Relaxed surfaces of HfTa3C2 (P3m1)

Miller indices refer to the conventional cell with roughly a = 3.1 Å, c = 10.1 Å. A slab's termination, or an adsorbate's site, needn't be the most stable one. Unless it was free, the lattice is the bulk crystal's, which may come from another functional.

A (0001) slab (4 C, 2 Hf and 6 Ta atoms), relaxed in r2SCAN with the first 6 atoms held:
12
Lattice="3.1417 0 0 -1.5708 2.7208 0 0 0 32.5795" pbc="T T F"
Ta 1.571 0.907 12.438
C 0 0 13.652
Hf 0 1.814 15.022
Ta 1.571 0.907 17.557
C 0 0 18.814
Ta 0 1.814 20.053
Ta 1.571 0.907 7.539
C 0 0 8.742
Ta 0 1.814 9.981
Ta 1.571 0.907 22.51
C 0 0 23.726
Hf 0 1.814 25.047

A (01-12) slab (10 C, 5 Hf and 15 Ta atoms), relaxed in r2SCAN with the first 6 atoms held:
30
Lattice="3.1417 0 0 0 11.435 0 0 0 24.9805" pbc="T T F"
Ta 1.571 1.063 12.329
Ta 0 6.86 12.286
C 0 2.562 12.549
C 1.571 8.397 12.486
Hf 1.571 4.199 12.695
Ta 0 9.919 12.693
C 1.571 5.828 7.627
Ta 0 4.371 7.685
Ta 1.571 9.874 7.689
C 0 11.319 7.69
Hf 1.571 1.501 7.851
Ta 0 7.295 7.996
Ta 1.571 5.557 9.938
Ta 0 11.194 9.959
C 1.571 1.252 10.114
C 0 7.107 10.125
Hf 0 2.86 10.27
Ta 1.571 8.64 10.32
Ta 0 2.356 14.711
Ta 1.571 8.136 14.7
C 1.571 3.87 14.938
C 0 9.68 14.856
Ta 1.571 11.212 15.018
Hf 0 5.536 15.088
Ta 1.571 3.696 17.048
Ta 0 9.527 16.995
Ta 0 1.038 17.297
C 1.571 10.991 17.333
C 0 5.153 17.421
Hf 1.571 6.748 17.521

A (01-13) slab (10 C, 5 Hf and 15 Ta atoms), relaxed in r2SCAN with the first 12 atoms held:
30
Lattice="3.1417 0 0 -1.5708 12.9527 0 0 0 24.6695" pbc="T T F"
C 1.571 9.127 10.744
Ta 0 10.661 10.667
Ta 0 7.58 10.832
Hf 1.571 5.04 11.725
Ta 1.571 1.891 11.945
C 0 3.405 11.885
Ta 1.571 12.376 12.78
Ta 1.571 9.295 12.944
C 0 10.842 12.857
Hf 0 6.755 13.838
C 1.571 5.119 13.997
Ta 0 3.605 14.058
Hf 1.571 1.495 7.543
C 1.571 12.862 7.594
Ta 0 11.438 7.878
C 0 7.405 8.515
Ta 1.571 8.917 8.617
Ta 1.571 5.978 8.832
Hf 0 3.301 9.615
C 1.571 1.693 9.745
Ta 0 0.182 9.869
Ta 1.57 1.114 14.82
C 1.571 12.537 14.915
Ta 0 10.995 15.02
Hf 1.571 8.452 16.005
Ta 1.571 5.347 16.109
C 0 6.84 16.208
Ta 0 2.751 16.842
Ta 1.571 12.739 16.998
C 1.571 1.274 17.104

A (01-14) slab (12 C, 6 Hf and 18 Ta atoms), relaxed in r2SCAN with the first 17 atoms held:
36
Lattice="3.1417 0 0 0 14.8185 0 0 0 26.6797" pbc="T T F"
Hf 1.571 5.571 11.193
Ta 1.571 12.982 11.191
C 0 11.475 11.486
C 0 3.975 11.584
Ta 1.571 9.956 11.793
Ta 1.571 2.485 11.86
Ta 0 0.162 13.038
Hf 0 7.57 13.04
C 1.571 13.473 13.333
C 1.571 5.973 13.431
Ta 0 11.954 13.64
Ta 0 4.483 13.707
Ta 1.571 2.16 14.884
Hf 1.571 9.568 14.886
C 0 0.653 15.179
C 0 7.971 15.277
Ta 1.571 13.952 15.487
Hf 1.571 1.426 7.553
C 0 14.691 7.854
Ta 1.571 13.333 8.338
Hf 0 3.522 9.354
Ta 0 10.957 9.411
C 1.571 9.446 9.529
C 1.571 1.977 9.717
Ta 0 0.503 10.049
Ta 0 8.077 10.037
Ta 1.571 6.47 15.551
Ta 0 4.102 16.674
Hf 0 11.568 16.787
C 1.571 2.59 16.982
C 1.571 9.996 17.212
Ta 0 1.11 17.272
Ta 0 8.505 17.331
Ta 1.571 6.045 18.412
C 0 4.643 18.9
Ta 1.571 3.159 19.016
